Relaxed surfaces of Zr2CTe (P63/mmc)

Miller indices refer to the conventional cell with roughly a = 3.6 Å, c = 13.3 Å. A slab's termination, or an adsorbate's site, needn't be the most stable one. Unless it was free, the lattice is the bulk crystal's, which may come from another functional.

A (0001) slab with Te beyond the crystal's formula (C2Te3Zr4), relaxed in r2SCAN:
9
Lattice="3.5628 0 0 -1.7814 3.0855 0 0 0 28.2743" pbc="T T F"
Te 0 2.057 7.448
Zr 1.781 1.028 9.587
C 0 0 10.799
Zr 0 2.057 11.996
Te 1.781 1.028 14.137
Zr 0 2.057 16.278
C 0 0 17.475
Zr 1.781 1.028 18.688
Te 0 2.057 20.826
